Relaxed surfaces of PdSeBr (P42/mmc)

Miller indices refer to the conventional cell with roughly a = 7.4 Å, c = 5.3 Å. A slab's termination, or an adsorbate's site, needn't be the most stable one. Unless it was free, the lattice is the bulk crystal's, which may come from another functional.

A (001) slab with O added as an adsorbate (8 Br, 1 O, 8 Pd and 8 Se atoms), relaxed in RPBE with the first 12 atoms held:
25
Lattice="7.69 0 0 0 7.69 0 0 0 22.548" pbc="T T F"
Br 3.845 1.707 5.654
Br 3.845 5.983 5.654
Pd 1.911 0 5.916
Pd 5.779 0 5.916
Se 0 1.533 6.029
Se 0 6.157 6.029
Br 1.719 3.845 8.649
Br 5.971 3.845 8.649
Pd 0 1.862 8.665
Pd 0 5.828 8.665
Se 1.627 0 8.774
Se 6.063 0 8.774
Pd 1.938 0 11.357
Pd 5.848 0 11.375
Se 0.041 1.612 11.352
Br 3.867 1.728 11.357
Br 3.867 5.962 11.357
Se 0.041 6.078 11.352
Se 6.012 0 14.004
Se 1.432 0 14.07
Pd 7.565 1.918 14.127
Pd 7.565 5.772 14.127
Br 1.568 3.845 14.406
Br 5.806 3.845 14.38
O 2.47 0 15.369

A (001) slab with O2H added as an adsorbate (8 Br, 1 H, 2 O, 8 Pd and 8 Se atoms), relaxed in RPBE with the first 12 atoms held:
27
Lattice="7.69 0 0 0 7.69 0 0 0 22.548" pbc="T T F"
Br 3.845 1.707 5.654
Br 3.845 5.983 5.654
Pd 1.911 0 5.916
Pd 5.779 0 5.916
Se 0 1.533 6.029
Se 0 6.157 6.029
Br 1.719 3.845 8.649
Br 5.971 3.845 8.649
Pd 0 1.862 8.665
Pd 0 5.828 8.665
Se 1.627 0 8.774
Se 6.063 0 8.774
Se 0.053 1.638 11.275
Se 0.049 6.038 11.254
Pd 1.899 7.681 11.347
Br 3.823 1.711 11.423
Br 3.824 5.967 11.415
Pd 5.867 7.684 11.37
Se 5.947 0.008 13.981
Se 1.246 0.01 14.332
Pd 7.444 1.927 14.327
Br 5.731 3.88 14.343
Pd 7.445 5.792 14.367
Br 1.411 3.86 14.867
O 1.92 7.573 16.128
O 2.923 0.901 16.356
H 2.383 1.634 16.723

A (001) slab with O2H added as an adsorbate (8 Br, 1 H, 2 O, 8 Pd and 8 Se atoms), relaxed in RPBE with the first 12 atoms held:
27
Lattice="7.69 0 0 0 7.69 0 0 0 22.548" pbc="T T F"
Br 3.845 1.707 5.654
Br 3.845 5.983 5.654
Pd 1.911 0 5.916
Pd 5.779 0 5.916
Se 0 1.533 6.029
Se 0 6.157 6.029
Br 1.719 3.845 8.649
Br 5.971 3.845 8.649
Pd 0 1.862 8.665
Pd 0 5.828 8.665
Se 1.627 0 8.774
Se 6.063 0 8.774
Se 0.041 1.66 11.242
Se 0.043 6.034 11.249
Pd 1.887 0.003 11.348
Pd 5.876 0 11.369
Br 3.836 1.718 11.41
Br 3.835 5.975 11.417
Se 5.977 0.002 13.99
Se 1.277 0.007 14.207
Pd 7.488 1.916 14.362
Br 5.774 3.834 14.415
Pd 7.486 5.787 14.392
Br 1.448 3.835 14.898
O 2.465 0.073 15.725
O 1.824 0.55 16.926
H 2.003 1.514 16.872

A (001) slab (8 Br, 8 Pd and 8 Se atoms), relaxed in RPBE with the first 12 atoms held:
24
Lattice="7.69 0 0 0 7.69 0 0 0 22.548" pbc="T T F"
Br 3.845 1.707 5.654
Br 3.845 5.983 5.654
Pd 1.911 0 5.916
Pd 5.779 0 5.916
Se 0 1.533 6.029
Se 0 6.157 6.029
Br 1.719 3.845 8.649
Br 5.971 3.845 8.649
Pd 0 1.862 8.665
Pd 0 5.828 8.665
Se 1.627 0 8.774
Se 6.063 0 8.774
Se 0.004 1.625 11.275
Se 0.004 6.066 11.276
Pd 1.867 0 11.386
Pd 5.833 0.001 11.388
Br 3.851 1.719 11.408
Br 3.851 5.972 11.408
Se 1.538 0 14.023
Se 6.168 0.001 14.027
Pd 0.008 1.912 14.136
Pd 0.007 5.779 14.136
Br 1.716 3.846 14.379
Br 5.991 3.845 14.396
